Relaxed structures: Fm-3m NaBr(100) on I-42d CdSnAs2(100)

4 cells of NaBr(100) on 1 of CdSnAs2(100), with [001] along [010]; the film is strained by +3.9% and +1.8% in the plane and −0.9% along its normal. The learned potential PET-MAD placed the film on the substrate, for up to three pairs of terminations. DFT then relaxed up to 6 Å on each side of the interface, with the rest of the substrate held and the rest of the film rigid, and the same atoms of each slab alone.

The interface (32 As, 28 Br, 16 Cd, 28 Na and 16 Sn atoms), relaxed in r2SCAN+rVV10:
120
Lattice="6.1211 0 0 0 11.989 0 0 0 57.6" pbc="T T F"
As 5.055 0.548 6.515
As 0.711 10.831 6.638
Sn 5.608 8.914 8.141
Sn 2.974 11.752 8.1
Cd 5.687 2.386 8.284
Cd 3.647 6.797 8.499
As 4.612 4.514 9.513
As 1.381 7.628 9.525
As 1.674 1.538 9.562
As 4.464 10.509 9.862
Cd 0.074 0.067 11.121
Sn 3.084 3.046 11.129
Sn 0.055 5.991 11.095
Cd 2.955 8.915 11.221
As 1.53 4.496 12.638
As 4.563 1.499 12.666
As 4.618 7.493 12.666
As 1.53 10.49 12.693
Sn 3.061 0 14.196
Cd 0 2.997 14.196
Cd 3.061 5.995 14.196
Sn 0 8.992 14.196
As 1.558 1.499 15.726
As 1.503 7.493 15.726
As 4.591 10.49 15.699
As 4.591 4.496 15.754
Cd 0 0 17.257
Sn 3.061 2.997 17.257
Sn 0 5.995 17.257
Cd 3.061 8.992 17.257
As 4.563 1.499 18.787
As 1.53 4.496 18.759
As 4.618 7.493 18.787
As 1.53 10.49 18.814
Sn 3.061 0 20.317
Cd 0 2.997 20.317
Cd 3.061 5.995 20.317
Sn 0 8.992 20.317
As 1.558 1.499 21.847
As 1.503 7.493 21.847
As 4.591 10.49 21.82
As 4.591 4.496 21.875
Cd 0 0 23.378
Sn 3.061 2.997 23.378
Sn 0 5.995 23.378
Cd 3.061 8.992 23.378
As 4.563 1.499 24.908
As 1.53 4.496 24.88
As 4.618 7.493 24.908
As 1.53 10.49 24.935
Cd 0.165 2.86 26.356
Sn 6.086 9.057 26.43
Cd 3.008 6.037 26.472
Sn 3.02 11.974 26.473
As 4.736 4.439 27.684
As 1.38 7.546 27.969
As 1.681 1.571 28.077
As 4.601 10.543 28.062
Cd 5.563 0.803 29.227
Cd 3.457 8.478 29.233
Sn 3.57 2.887 29.432
Sn 0.086 5.756 29.392
As 2.328 4.856 30.824
As 4.117 6.591 30.885
Br 1.431 1.147 33.304
Br 4.488 10.2 33.347
Na 4.485 1.159 33.553
Br 4.59 4.061 33.593
Na 1.456 4.172 33.619
Br 1.389 7.245 33.553
Na 1.433 10.175 33.558
Na 4.518 7.175 33.695
Br 4.503 1.136 36.443
Na 1.44 1.171 36.373
Na 1.439 7.172 36.447
Br 1.442 10.186 36.439
Na 4.503 10.164 36.385
Na 4.524 4.142 36.462
Br 1.47 4.153 36.477
Br 4.496 7.174 36.505
Br 1.449 1.166 39.37
Na 4.509 1.166 39.37
Na 1.449 4.163 39.37
Br 4.509 4.163 39.37
Br 1.449 7.161 39.37
Na 4.509 7.161 39.37
Na 1.449 10.158 39.37
Br 4.509 10.158 39.37
Na 1.449 1.166 42.288
Br 4.509 1.166 42.288
Br 1.449 4.163 42.288
Na 4.509 4.163 42.288
Na 1.449 7.161 42.288
Br 4.509 7.161 42.288
Br 1.449 10.158 42.288
Na 4.509 10.158 42.288
Br 1.449 1.166 45.206
Na 4.509 1.166 45.206
Na 1.449 4.163 45.206
Br 4.509 4.163 45.206
Br 1.449 7.161 45.206
Na 4.509 7.161 45.206
Na 1.449 10.158 45.206
Br 4.509 10.158 45.206
Na 1.463 1.172 48.148
Br 4.509 1.165 48.112
Br 1.448 4.162 48.112
Na 4.523 4.169 48.148
Na 1.463 7.167 48.148
Br 4.509 7.16 48.112
Br 1.448 10.157 48.112
Na 4.523 10.164 48.148
Na 4.515 1.167 50.984
Na 1.454 4.164 50.984
Na 4.515 7.161 50.984
Na 1.454 10.158 50.984
Br 1.452 1.164 51.103
Br 4.513 4.161 51.103
Br 1.452 7.158 51.103
Br 4.513 10.156 51.103

The strained slab of Fm-3m NaBr(100) alone (28 Br and 28 Na atoms), relaxed in r2SCAN+rVV10:
56
Lattice="6.1211 0 0 0 11.989 0 0 0 30.72" pbc="T T F"
Br 1.459 7.158 6.549
Br 4.517 10.147 6.544
Br 1.464 1.165 6.552
Br 4.523 4.169 6.551
Na 4.522 1.166 6.673
Na 1.46 4.171 6.67
Na 4.521 7.165 6.666
Na 1.463 10.161 6.667
Na 1.456 1.167 9.497
Br 4.527 1.16 9.537
Br 1.464 4.16 9.537
Na 4.528 4.166 9.498
Na 1.46 7.162 9.491
Br 4.517 7.161 9.535
Br 1.457 10.16 9.534
Na 4.515 10.16 9.49
Br 1.454 1.163 12.442
Na 4.514 1.163 12.442
Na 1.454 4.16 12.442
Br 4.514 4.16 12.442
Br 1.454 7.157 12.442
Na 4.514 7.157 12.442
Na 1.454 10.154 12.442
Br 4.514 10.154 12.442
Na 1.454 1.163 15.36
Br 4.514 1.163 15.36
Br 1.454 4.16 15.36
Na 4.514 4.16 15.36
Na 1.454 7.157 15.36
Br 4.514 7.157 15.36
Br 1.454 10.154 15.36
Na 4.514 10.154 15.36
Br 1.454 1.163 18.279
Na 4.514 1.163 18.279
Na 1.454 4.16 18.279
Br 4.514 4.16 18.279
Br 1.454 7.157 18.279
Na 4.514 7.157 18.279
Na 1.454 10.154 18.279
Br 4.514 10.154 18.279
Na 1.468 1.169 21.221
Br 4.514 1.162 21.185
Br 1.453 4.159 21.185
Na 4.528 4.166 21.221
Na 1.468 7.163 21.221
Br 4.514 7.156 21.185
Br 1.453 10.153 21.185
Na 4.528 10.161 21.221
Na 4.52 1.163 24.057
Na 1.459 4.161 24.057
Na 4.52 7.158 24.057
Na 1.459 10.155 24.057
Br 1.457 1.161 24.176
Br 4.518 4.158 24.176
Br 1.457 7.155 24.176
Br 4.518 10.152 24.176
